Relaxed structures from a DFT study of these cases:
- a Si dangling bond (backed by three C) with added F near the interface of nitrided SiO2 on the polar faces of 4H-SiC
- a Si dangling bond (backed by three C) near the interface of nitrided SiO2 on the polar faces of 4H-SiC

They can include metastable forms and reference structures, such as a clean host or a free molecule. Learned potentials proposed many of the starting structures, and made any amorphous part.

A periodic cell (C83FH3N13O62Si122, net moment 1 μB), relaxed in HSE06:
284
Lattice="11.0972 0 0 -0.4268 11.089 0 -0.4669 -0.38 26.8402" pbc="T T T"
C 7.987 0.708 0.546
C 2.032 2.078 0.698
C 6.343 6.51 0.718
C 3.286 7.292 0.664
C 0.197 7.95 0.655
C 10.132 2.944 0.803
N 5.404 9.573 0.844
N 5.011 1.398 0.905
C 1.214 5.064 0.861
N 8.355 8.786 0.861
N 2.448 10.258 0.92
N 10.538 10.978 0.88
N 7.101 3.613 0.979
N 4.198 4.29 0.971
N 9.245 5.825 1.005
Si 5.039 7.847 1.231
Si 7.098 10.011 1.245
Si 1.575 0.343 1.323
Si 9.728 1.139 1.31
Si 1.989 8.557 1.297
Si 10.025 9.291 1.256
Si 4.144 10.778 1.325
Si 6.684 1.911 1.352
Si 3.762 2.598 1.358
Si 0.766 3.339 1.427
Si 8.778 4.139 1.438
Si 5.846 4.781 1.434
Si 2.949 5.518 1.411
Si 8.042 7.078 1.392
Si -0.167 6.253 1.452
C 5.02 7.754 3.129
C 10.093 9.237 3.149
C 1.576 0.41 3.198
C 9.683 1.137 3.213
C 6.712 1.862 3.243
C 1.993 8.508 3.202
C 7.123 10.031 3.176
C 4.151 10.761 3.195
C 3.714 2.595 3.256
C 0.747 3.343 3.295
C 8.834 4.091 3.305
C 5.858 4.828 3.3
C 2.888 5.562 3.278
C -0.127 6.29 3.302
C 7.98 7.056 3.269
Si 3.779 9.02 3.735
Si 6.702 8.297 3.846
Si 0.667 9.785 3.753
Si 8.829 10.489 3.835
Si 6.276 0.147 3.87
Si 3.284 0.869 3.872
Si 0.298 1.614 3.882
Si 8.408 2.356 3.894
Si 5.427 3.09 3.9
Si 2.456 3.831 3.916
Si 10.547 4.566 3.927
Si 7.557 5.33 3.923
Si 4.588 6.066 3.888
Si 1.585 6.764 3.852
Si 9.686 7.543 3.888
C 3.806 9.01 5.579
C 0.648 9.785 5.595
C 8.829 10.477 5.749
C 6.273 0.14 5.776
C 3.283 0.861 5.773
C 0.301 1.614 5.779
C 8.414 2.352 5.786
C 5.428 3.09 5.789
C 2.449 3.846 5.802
C 10.556 4.585 5.808
C 7.556 5.323 5.803
C 4.582 6.062 5.78
C 1.591 6.805 5.764
C 9.684 7.538 5.779
C 6.695 8.277 5.761
Si 2.027 8.584 5.865
Si 1.573 0.359 6.388
Si 9.69 1.106 6.396
Si 6.706 1.858 6.418
Si 3.723 2.593 6.414
Si 0.737 3.342 6.417
Si 8.835 4.086 6.41
Si 5.849 4.82 6.422
Si 2.885 5.58 6.423
Si -0.129 6.327 6.418
Si 7.976 7.049 6.417
Si 4.986 7.782 6.39
Si 10.119 9.254 6.387
Si 7.121 9.996 6.404
Si 4.139 10.714 6.396
F 2.211 9.226 7.312
C 1.583 0.337 8.298
C 9.688 1.093 8.278
C 6.7 1.854 8.308
C 3.727 2.586 8.294
C 0.734 3.333 8.298
C 8.822 4.08 8.281
C 5.84 4.816 8.312
C 2.875 5.559 8.307
C -0.137 6.308 8.3
C 7.977 7.042 8.312
C 4.963 7.778 8.304
C 10.137 9.248 8.303
C 7.119 9.986 8.301
C 4.123 10.703 8.329
Si 7.982 0.622 8.938
Si 4.993 1.345 8.947
Si 2.024 2.062 8.898
Si 10.09 2.829 8.871
Si 7.124 3.585 8.939
Si 1.161 5.094 8.912
Si 9.26 5.793 8.94
Si 6.263 6.547 8.944
Si 8.411 8.772 8.94
Si -0.115 -0.116 8.954
Si 4.137 4.309 8.956
Si 5.407 9.488 8.964
Si 3.324 7.217 9.091
Si 0.222 7.986 9.086
C 1.978 8.427 9.116
Si 2.425 10.239 9.117
C 10.082 2.83 10.721
C 7.983 0.628 10.836
C 4.993 1.358 10.846
C 2.036 2.067 10.763
C 7.133 3.591 10.833
C 1.163 5.112 10.777
C 9.265 5.788 10.842
C 6.278 6.54 10.845
C 8.403 8.781 10.839
C -0.111 -0.106 10.866
C 4.144 4.311 10.867
C 5.4 9.475 10.872
C 3.329 7.214 10.987
C 0.202 7.994 10.986
C 2.429 10.287 11.003
Si 0.727 3.335 11.163
Si 9.704 1.138 11.448
Si 6.696 1.869 11.449
Si 8.858 4.055 11.444
Si 7.991 7.044 11.443
Si 3.701 2.586 11.475
Si 5.861 4.816 11.485
Si 2.849 5.509 11.548
Si -0.142 6.254 11.546
Si 1.978 8.486 11.496
Si 10.087 9.285 11.533
Si 7.109 9.997 11.468
Si 4.147 10.734 11.522
Si 1.577 0.413 11.568
Si 5.009 7.739 11.553
C 0.727 3.322 12.889
C 9.718 1.171 13.347
C 6.679 1.882 13.32
C 8 7.058 13.31
C 3.682 2.603 13.386
C 8.898 4.046 13.361
C 5.902 4.829 13.401
C 1.964 8.475 13.404
C 10.098 9.32 13.431
C 7.109 10.011 13.358
C 4.145 10.71 13.402
C 1.576 0.422 13.542
C 2.82 5.479 13.474
C -0.136 6.232 13.486
C 4.984 7.721 13.465
Si 0.345 1.837 13.921
Si 8.4 2.359 13.932
Si 2.201 3.72 13.914
Si -0.381 4.37 13.923
Si 7.663 5.329 13.929
Si 6.258 0.161 13.972
Si 3.33 0.884 14.035
Si 5.416 3.124 13.998
Si 9.676 7.579 13.979
Si 6.711 8.267 14
Si 3.681 8.976 13.961
Si 8.796 10.561 13.972
Si 4.554 5.957 14.079
Si 1.564 6.725 14.11
Si 0.714 9.737 14.098
C 0.717 3.287 15.206
O 7.959 5.45 15.542
H 6.757 8.27 15.479
O 8.386 2.205 15.572
O 3.484 8.936 15.584
O 8.544 10.755 15.603
N 6.304 0.423 15.711
O 3.637 0.977 15.657
O 4.561 5.679 15.718
N 9.505 7.769 15.69
N 5.372 3.107 15.761
N 0.732 9.421 15.843
N 1.629 6.789 15.886
Si 7.921 0.775 16.208
Si 5.057 1.472 16.306
H 0.697 3.256 16.293
Si 2.126 8.431 16.308
Si 8.989 6.312 16.442
Si 5.014 4.493 16.746
O 10.358 5.436 16.716
Si -0.621 8.765 16.717
Si 0.606 6.252 17.192
O 6.125 5.163 17.73
O 0.022 7.673 17.745
O 7.919 0.893 17.786
O 3.918 3.931 17.845
O 8.221 6.759 17.761
O 2.576 8.428 17.837
O 9.77 9.687 17.842
O 4.91 1.524 17.921
Si 6.876 6.341 18.533
O 1.161 5.651 18.615
O 5.962 7.668 18.703
O 0.287 0.651 18.828
Si 3.997 2.59 18.76
O 2.518 1.986 18.973
Si 10.014 10.476 19.223
Si 7.624 0.384 19.277
O 6.037 10.335 19.314
Si 2.467 8.855 19.371
O 2.074 10.421 19.403
Si 1.722 0.741 19.576
Si 5.538 8.837 19.739
O 9.005 -0.241 19.787
O 7.44 5.805 19.942
Si 0.683 6.376 20.024
O 3.95 8.777 19.992
O 10.145 6.207 20.121
O 1.431 7.835 20.102
O 7.407 1.721 20.153
O 4.626 2.801 20.224
O -0.379 9.823 20.568
Si 8.81 5.509 20.748
O 8.926 3.882 20.857
O 6.223 8.462 21.146
O 1.407 0.881 21.172
Si 7.919 2.703 21.342
O 1.193 5.652 21.386
Si 5.132 2.611 21.739
Si 0.207 10.689 21.83
O 6.55 3.378 21.904
O 5.436 1.073 22.165
O 8.58 6.119 22.216
O 7.61 10.426 22.162
O 8.652 1.838 22.502
Si 6.618 9.211 22.502
O 3.989 3.121 22.743
O 10.528 0.054 22.782
O 1.264 9.927 22.794
Si 8.974 0.333 23.005
Si 1.296 5.778 22.984
O 5.333 9.814 23.264
O 2.35 6.916 23.432
O 7.356 8.16 23.434
Si 5.29 0.237 23.541
O 1.836 4.371 23.528
Si 7.734 6.606 23.477
O 6.392 5.718 23.648
O -0.09 6.119 23.731
O 3.733 0.212 23.883
Si 3.188 3.665 24.019
Si 2.036 10.363 24.154
O 8.621 0.018 24.57
O 4.584 7.316 24.7
O 6.145 0.872 24.782
O 4.198 4.686 24.76
Si 5.297 5.862 24.813
O 8.637 6.524 24.794
Si 2.987 7.521 24.775
O 2.555 9.051 24.917
O 1.514 0.144 25.122
O 2.65 2.543 25.05
Si 10.125 6.046 25.082
O -0.052 2.169 25.207
O 8.276 2.369 25.355
Si 7.605 0.87 25.513
O 9.984 4.471 25.466
Si 1.428 1.668 25.666
Si 9.738 2.914 25.824
O 2.52 6.706 26.107
O -0.298 7.14 26.109
O 6.13 5.842 26.189
H 0.785 4.682 26.612

A periodic cell (C83FH3N13O62Si122, net moment 1 μB), relaxed in HSE06:
284
Lattice="11.0972 0 0 -0.4268 11.089 0 -0.4669 -0.38 26.8402" pbc="T T T"
C 7.993 0.7 0.549
C 2.035 2.061 0.707
C 6.343 6.506 0.718
C 3.289 7.285 0.66
C 0.2 7.941 0.657
C 10.133 2.936 0.803
C 1.216 5.05 0.844
N 5.413 9.567 0.845
N 5.018 1.39 0.898
N 8.37 8.782 0.882
N 2.453 10.25 0.923
N 10.545 10.968 0.896
N 7.101 3.604 0.975
N 4.207 4.275 0.951
N 9.235 5.813 0.985
Si 5.042 7.843 1.233
Si 1.58 0.327 1.342
Si 9.732 1.132 1.315
Si 1.992 8.55 1.298
Si 10.04 9.284 1.279
Si 7.106 10.006 1.253
Si 4.151 10.774 1.321
Si 6.687 1.903 1.351
Si 3.769 2.588 1.353
Si 0.769 3.328 1.425
Si 8.775 4.131 1.433
Si 5.848 4.773 1.428
Si 2.958 5.502 1.386
Si -0.176 6.236 1.427
Si 8.043 7.07 1.392
C 5.021 7.754 3.133
C 1.583 0.386 3.227
C 9.688 1.129 3.219
C 6.715 1.857 3.241
C 2.899 5.54 3.242
C 1.999 8.489 3.202
C 10.117 9.232 3.188
C 7.131 10.026 3.183
C 4.157 10.761 3.187
C 3.72 2.588 3.25
C 0.75 3.33 3.293
C 8.83 4.082 3.3
C 5.858 4.825 3.295
C -0.145 6.27 3.263
C 7.982 7.05 3.269
Si 3.781 9.025 3.731
Si 1.573 6.719 3.79
Si 6.705 8.291 3.849
Si 0.7 9.758 3.81
Si 8.838 10.482 3.848
Si 6.282 0.143 3.869
Si 3.294 0.867 3.873
Si 0.303 1.603 3.889
Si 8.41 2.349 3.893
Si 5.43 3.088 3.898
Si 2.461 3.822 3.907
Si 10.544 4.554 3.917
Si 7.557 5.324 3.921
Si 4.584 6.063 3.882
Si 9.69 7.53 3.889
C 1.556 6.714 5.632
C 3.801 9.039 5.572
C 0.728 9.733 5.717
C 6.278 0.139 5.776
C 3.294 0.871 5.772
C 0.31 1.595 5.784
C 8.416 2.345 5.786
C 5.432 3.095 5.787
C 2.452 3.835 5.796
C 10.547 4.566 5.8
C 7.553 5.322 5.802
C 4.571 6.071 5.777
C 9.688 7.53 5.78
C 6.696 8.276 5.765
Si 2.059 8.474 5.85
C 8.847 10.468 5.759
Si 1.6 0.356 6.403
Si 9.695 1.102 6.401
Si 6.707 1.859 6.417
Si 3.728 2.599 6.412
Si 0.738 3.334 6.412
Si 8.831 4.081 6.407
Si 5.844 4.829 6.422
Si 2.867 5.575 6.404
Si -0.124 6.309 6.391
Si 7.977 7.047 6.419
Si 4.984 7.793 6.4
Si 10.13 9.237 6.416
Si 7.127 9.994 6.407
Si 4.136 10.72 6.384
F 2.498 8.158 7.338
C 1.584 0.353 8.291
C 9.688 1.1 8.281
C 6.698 1.861 8.306
C 3.724 2.603 8.292
C 0.731 3.344 8.295
C 8.821 4.089 8.279
C 5.836 4.828 8.313
C 2.863 5.592 8.309
C -0.124 6.327 8.286
C 7.975 7.048 8.314
C 4.962 7.785 8.326
C 10.12 9.255 8.319
C 7.113 9.995 8.304
C 4.112 10.706 8.306
Si 7.98 0.629 8.939
Si 4.988 1.358 8.939
Si 2.023 2.082 8.896
Si 10.089 2.838 8.871
Si 7.12 3.596 8.938
Si 1.16 5.108 8.911
Si 9.266 5.806 8.934
Si 8.399 8.779 8.948
Si -0.119 -0.109 8.956
Si 4.128 4.335 8.955
Si 6.259 6.558 8.952
Si 5.403 9.492 8.966
Si 3.295 7.264 9.132
Si 0.213 8.008 9.097
Si 2.427 10.297 9.101
C 1.944 8.545 9.172
C 10.08 2.837 10.721
C 7.981 0.635 10.837
C 4.992 1.366 10.839
C 2.032 2.078 10.759
C 7.13 3.599 10.832
C 1.161 5.121 10.779
C 9.265 5.795 10.839
C 8.397 8.788 10.845
C -0.111 -0.1 10.866
C 4.14 4.32 10.868
C 6.277 6.547 10.853
C 5.396 9.484 10.874
C 3.326 7.218 11.012
C 0.193 7.995 10.996
C 2.432 10.307 10.998
Si 0.724 3.345 11.164
Si 9.702 1.146 11.448
Si 6.695 1.877 11.446
Si 8.856 4.062 11.442
Si 7.99 7.05 11.446
Si 3.699 2.595 11.472
Si 5.858 4.823 11.487
Si 1.974 8.497 11.492
Si 10.084 9.291 11.537
Si 7.105 10.005 11.471
Si 4.149 10.745 11.522
Si 1.574 0.425 11.568
Si 2.846 5.515 11.557
Si -0.146 6.257 11.551
Si 5.006 7.745 11.563
C 0.725 3.328 12.89
C 9.716 1.178 13.347
C 6.676 1.888 13.318
C 7.999 7.064 13.313
C 3.679 2.609 13.384
C 8.896 4.053 13.36
C 5.899 4.835 13.403
C 1.961 8.486 13.405
C 10.095 9.328 13.434
C 7.106 10.018 13.36
C 4.143 10.717 13.401
C 1.574 0.429 13.541
C 2.817 5.484 13.481
C -0.139 6.237 13.49
C 4.984 7.729 13.474
Si 0.342 1.843 13.921
Si 8.396 2.365 13.93
Si 2.198 3.726 13.916
Si -0.383 4.376 13.925
Si 7.662 5.335 13.93
Si 6.256 0.169 13.973
Si 3.327 0.891 14.034
Si 5.413 3.131 13.998
Si 9.674 7.585 13.98
Si 6.711 8.274 14.005
Si 3.679 8.984 13.963
Si 8.793 10.568 13.973
Si 4.552 5.964 14.084
Si 1.562 6.733 14.111
Si 0.712 9.745 14.1
C 0.713 3.289 15.207
O 7.96 5.454 15.543
H 6.763 8.279 15.484
O 8.381 2.212 15.571
O 3.48 8.949 15.586
O 8.542 10.763 15.604
N 6.301 0.43 15.711
O 3.634 0.984 15.656
O 4.561 5.685 15.723
N 9.504 7.774 15.692
N 5.368 3.112 15.761
N 0.728 9.43 15.846
N 1.628 6.8 15.887
Si 7.918 0.782 16.208
Si 5.053 1.478 16.306
H 0.693 3.257 16.294
Si 2.123 8.442 16.31
Si 8.991 6.315 16.443
Si 5.014 4.497 16.749
O 10.36 5.442 16.716
Si -0.624 8.771 16.719
Si 0.607 6.26 17.192
O 6.128 5.163 17.731
O 0.02 7.68 17.747
O 7.916 0.898 17.786
O 3.919 3.936 17.849
O 8.224 6.76 17.763
O 2.573 8.438 17.839
O 9.761 9.689 17.843
O 4.908 1.528 17.922
Si 6.879 6.341 18.534
O 1.163 5.657 18.614
O 5.965 7.668 18.702
O 0.293 0.649 18.823
Si 3.998 2.594 18.764
O 2.519 1.99 18.977
Si 10.014 10.479 19.221
Si 7.624 0.388 19.278
O 6.042 10.334 19.316
Si 2.468 8.858 19.375
O 2.08 10.426 19.415
Si 1.724 0.744 19.578
Si 5.541 8.837 19.739
O 9.009 -0.227 19.789
O 7.442 5.803 19.941
Si 0.685 6.377 20.025
O 3.954 8.776 19.992
O 10.147 6.206 20.122
O 1.434 7.836 20.105
O 7.404 1.724 20.154
O 4.627 2.803 20.227
O -0.379 9.824 20.566
Si 8.811 5.509 20.748
O 8.927 3.881 20.862
O 6.225 8.459 21.145
O 1.4 0.886 21.173
Si 7.919 2.703 21.345
O 1.195 5.648 21.384
Si 5.133 2.61 21.743
Si 0.206 10.69 21.828
O 6.55 3.378 21.909
O 5.44 1.072 22.166
O 8.58 6.122 22.215
O 7.61 10.421 22.163
O 8.652 1.834 22.503
Si 6.616 9.207 22.502
O 3.989 3.113 22.748
O 10.528 0.049 22.783
O 1.267 9.928 22.788
Si 8.974 0.329 23.005
Si 1.297 5.774 22.983
O 5.331 9.812 23.261
O 2.35 6.913 23.428
O 7.351 8.156 23.438
Si 5.292 0.235 23.541
O 1.837 4.367 23.529
Si 7.732 6.603 23.476
O 6.393 5.712 23.647
O -0.089 6.115 23.729
O 3.733 0.215 23.881
Si 3.186 3.66 24.023
Si 2.039 10.362 24.149
O 8.623 0.011 24.57
O 4.586 7.312 24.694
O 6.147 0.864 24.784
O 4.197 4.683 24.762
Si 5.297 5.858 24.811
O 8.636 6.519 24.793
Si 2.989 7.52 24.77
O 2.561 9.051 24.909
O 1.515 0.137 25.12
O 2.647 2.54 25.058
Si 10.124 6.041 25.079
O -0.05 2.161 25.213
O 8.277 2.362 25.356
Si 7.607 0.863 25.515
O 9.984 4.464 25.46
Si 1.429 1.657 25.672
Si 9.739 2.908 25.824
O 2.519 6.709 26.102
O -0.304 7.14 26.107
O 6.13 5.842 26.188
H 0.784 4.654 26.595

A periodic cell (C83FH3N13O62Si122, charge -1), relaxed in HSE06:
284
Lattice="11.0972 0 0 -0.4268 11.089 0 -0.4669 -0.38 26.8402" pbc="T T T"
C 7.989 0.699 0.552
C 2.033 2.059 0.722
C 3.29 7.29 0.699
C 0.206 7.943 0.687
C 10.132 2.938 0.81
C 6.337 6.516 0.758
N 5.009 1.376 0.934
C 1.217 5.057 0.87
N 8.375 8.784 0.898
N 5.407 9.562 0.877
N 10.546 10.968 0.907
N 7.097 3.607 0.983
N 4.197 4.283 0.982
N 9.249 5.822 1.015
N 2.452 10.247 0.95
Si 9.732 1.132 1.321
Si 5.028 7.852 1.302
Si 1.993 8.548 1.345
Si 10.047 9.285 1.311
Si 7.104 10.003 1.271
Si 1.579 0.321 1.374
Si 6.683 1.902 1.367
Si 3.764 2.588 1.379
Si 0.768 3.332 1.438
Si 8.776 4.135 1.448
Si 2.948 5.514 1.438
Si 8.047 7.074 1.416
Si 4.141 10.756 1.377
Si 5.844 4.776 1.451
Si -0.16 6.247 1.476
C 9.682 1.134 3.213
C 6.712 1.855 3.249
C 4.996 7.77 3.206
C 1.994 8.493 3.233
C 10.126 9.236 3.213
C 7.128 10.028 3.188
C 1.579 0.378 3.254
C 3.716 2.591 3.264
C 0.748 3.334 3.296
C 8.832 4.087 3.307
C 5.857 4.827 3.31
C 2.885 5.56 3.298
C -0.119 6.283 3.317
C 7.978 7.054 3.282
C 4.145 10.731 3.251
Si 8.836 10.488 3.849
Si 6.277 0.139 3.888
Si 3.292 0.867 3.896
Si 0.298 1.605 3.888
Si 8.408 2.351 3.899
Si 5.428 3.088 3.909
Si 2.455 3.826 3.922
Si 10.549 4.559 3.931
Si 7.558 5.327 3.932
Si 4.584 6.061 3.916
Si 1.591 6.78 3.911
Si 9.69 7.532 3.908
Si 6.701 8.297 3.87
Si 3.714 9.005 3.869
Si 0.723 9.736 3.884
C 8.829 10.485 5.74
C 6.276 0.137 5.781
C 3.299 0.873 5.775
C 0.293 1.611 5.765
C 8.411 2.351 5.785
C 5.434 3.092 5.791
C 2.449 3.828 5.799
C 10.548 4.568 5.803
C 7.557 5.322 5.806
C 4.581 6.061 5.798
C 1.588 6.778 5.786
C 9.687 7.526 5.779
C 6.699 8.281 5.772
C 3.722 9.003 5.761
C 0.728 9.733 5.771
Si 1.585 0.383 6.383
Si 9.69 1.108 6.399
Si 6.708 1.857 6.422
Si 3.731 2.595 6.415
Si 0.733 3.333 6.413
Si 8.834 4.082 6.412
Si 5.853 4.822 6.427
Si 2.875 5.557 6.42
Si -0.127 6.304 6.416
Si 7.983 7.047 6.422
Si 4.999 7.785 6.422
Si 2.022 8.498 6.407
Si 10.101 9.252 6.395
Si 7.129 10.001 6.41
Si 4.141 10.726 6.419
C 1.601 0.435 8.22
C 10.041 9.24 8.242
C 9.686 1.106 8.271
C 6.705 1.862 8.308
C 3.745 2.606 8.291
C 0.732 3.349 8.292
C 8.827 4.09 8.281
C 5.85 4.819 8.312
C 2.884 5.544 8.295
C -0.133 6.311 8.286
C 7.978 7.033 8.312
C 5.01 7.772 8.311
C 2.068 8.453 8.257
C 7.113 9.999 8.302
C 4.138 10.726 8.308
Si -0.101 -0.123 8.937
Si 7.991 0.631 8.933
Si 4.996 1.356 8.939
Si 2.038 2.094 8.871
Si 10.09 2.833 8.865
Si 7.133 3.591 8.934
Si 4.149 4.32 8.946
Si 1.158 5.103 8.889
Si 9.277 5.806 8.932
Si 6.279 6.542 8.942
Si 3.304 7.263 8.937
Si 8.395 8.769 8.922
Si 5.412 9.501 8.946
Si 0.299 8.05 8.953
Si 2.404 10.224 8.956
F 0.725 9.737 9.604
C 2.047 2.07 10.741
C 10.078 2.846 10.717
C 7.979 0.642 10.836
C 4.998 1.371 10.839
C 7.136 3.599 10.831
C 1.165 5.098 10.754
C 9.266 5.796 10.838
C 6.278 6.544 10.839
C 8.413 8.78 10.827
C -0.163 -0.043 10.89
C 4.149 4.326 10.856
C 3.286 7.264 10.856
C 0.263 7.949 10.914
C 5.425 9.485 10.851
C 2.495 10.246 10.917
Si 0.731 3.328 11.141
Si 6.697 1.878 11.44
Si 8.86 4.068 11.434
Si 7.994 7.052 11.429
Si 7.127 10.002 11.45
Si 1.592 0.398 11.509
Si 9.685 1.17 11.464
Si 3.703 2.598 11.455
Si 5.865 4.824 11.473
Si 2.844 5.54 11.482
Si -0.128 6.246 11.515
Si 4.987 7.753 11.485
Si 1.991 8.489 11.496
Si 10.114 9.282 11.486
Si 4.171 10.734 11.49
C 0.73 3.324 12.869
C 6.683 1.889 13.317
C 8.001 7.062 13.299
C 7.114 10.014 13.344
C 9.715 1.187 13.364
C 3.687 2.612 13.371
C 8.9 4.053 13.359
C 5.905 4.834 13.392
C 2.824 5.5 13.427
C 4.971 7.722 13.413
C 1.973 8.478 13.389
C 10.109 9.314 13.403
C 4.153 10.715 13.381
C 1.593 0.419 13.507
C -0.133 6.234 13.469
Si 0.357 1.839 13.898
Si 8.401 2.369 13.939
Si 2.209 3.733 13.879
Si -0.375 4.374 13.904
Si 7.665 5.337 13.918
Si 3.689 8.982 13.935
Si 6.263 0.166 13.955
Si 3.337 0.889 14.01
Si 5.418 3.131 13.984
Si 4.551 5.964 14.047
Si 9.679 7.581 13.958
Si 6.702 8.268 13.962
Si 8.804 10.562 13.952
Si 1.565 6.725 14.085
Si 0.72 9.742 14.068
C 0.736 3.297 15.184
H 6.715 8.26 15.444
O 7.956 5.46 15.536
O 3.641 0.979 15.638
O 8.377 2.213 15.582
O 3.496 8.93 15.562
O 8.548 10.752 15.591
N 6.306 0.422 15.701
O 4.551 5.681 15.694
N 9.51 7.776 15.677
N 5.371 3.112 15.751
N 0.742 9.424 15.821
N 1.632 6.789 15.87
Si 7.923 0.77 16.194
Si 5.059 1.475 16.288
H 0.725 3.269 16.272
Si 2.134 8.432 16.283
Si 8.99 6.322 16.428
Si 5.009 4.5 16.725
O 10.356 5.444 16.713
Si -0.611 8.772 16.696
Si 0.608 6.258 17.178
O 6.117 5.177 17.713
O 0.029 7.681 17.731
O 7.923 0.878 17.776
O 3.922 3.938 17.839
O 8.223 6.768 17.752
O 2.581 8.431 17.817
O 9.789 9.695 17.83
O 4.908 1.527 17.908
Si 6.877 6.346 18.519
O 1.154 5.657 18.61
Si 3.998 2.592 18.747
O 5.963 7.671 18.701
O 0.278 0.666 18.835
O 2.517 1.99 18.961
Si 10.016 10.477 19.216
Si 7.625 0.378 19.267
Si 2.462 8.858 19.349
O 6.031 10.337 19.313
O 2.066 10.424 19.38
Si 1.722 0.746 19.568
Si 5.532 8.839 19.735
O 9.001 -0.258 19.779
O 7.44 5.805 19.929
Si 0.679 6.381 20.02
O 3.943 8.781 19.979
O 7.413 1.717 20.142
O 10.14 6.209 20.123
O 1.429 7.84 20.088
O 4.616 2.793 20.22
O -0.375 9.83 20.565
Si 8.803 5.509 20.745
O 8.921 3.88 20.852
O 6.211 8.465 21.144
O 1.419 0.881 21.167
Si 7.914 2.7 21.334
O 1.185 5.67 21.392
Si 5.125 2.61 21.737
Si 0.21 10.696 21.828
O 6.543 3.379 21.888
O 5.439 1.074 22.166
O 8.567 6.109 22.217
O 7.618 10.413 22.161
O 8.64 1.834 22.497
Si 6.615 9.206 22.502
O 3.988 3.117 22.749
O 10.528 0.068 22.772
O 1.262 9.932 22.796
Si 8.971 0.331 23.005
Si 1.288 5.781 22.995
O 5.336 9.819 23.264
O 7.345 8.147 23.43
Si 5.293 0.241 23.545
O 1.839 4.37 23.52
Si 7.733 6.596 23.489
O 2.33 6.921 23.453
O 6.401 5.699 23.678
O -0.098 6.109 23.745
O 3.733 0.217 23.876
Si 3.185 3.663 24.029
Si 2.038 10.367 24.158
O 8.618 0.012 24.567
O 4.581 7.316 24.659
O 6.149 0.872 24.784
O 4.195 4.684 24.766
Si 5.289 5.867 24.828
O 8.642 6.533 24.801
Si 2.988 7.526 24.79
O 2.562 9.058 24.918
O 1.514 0.145 25.122
O 2.643 2.543 25.06
Si 10.126 6.045 25.107
O -0.047 2.168 25.222
O 8.282 2.359 25.356
Si 7.607 0.863 25.526
O 9.976 4.467 25.473
Si 1.429 1.66 25.691
Si 9.739 2.91 25.839
O 2.552 6.719 26.131
O -0.295 7.139 26.131
O 6.098 5.882 26.214
H 0.793 4.682 26.622
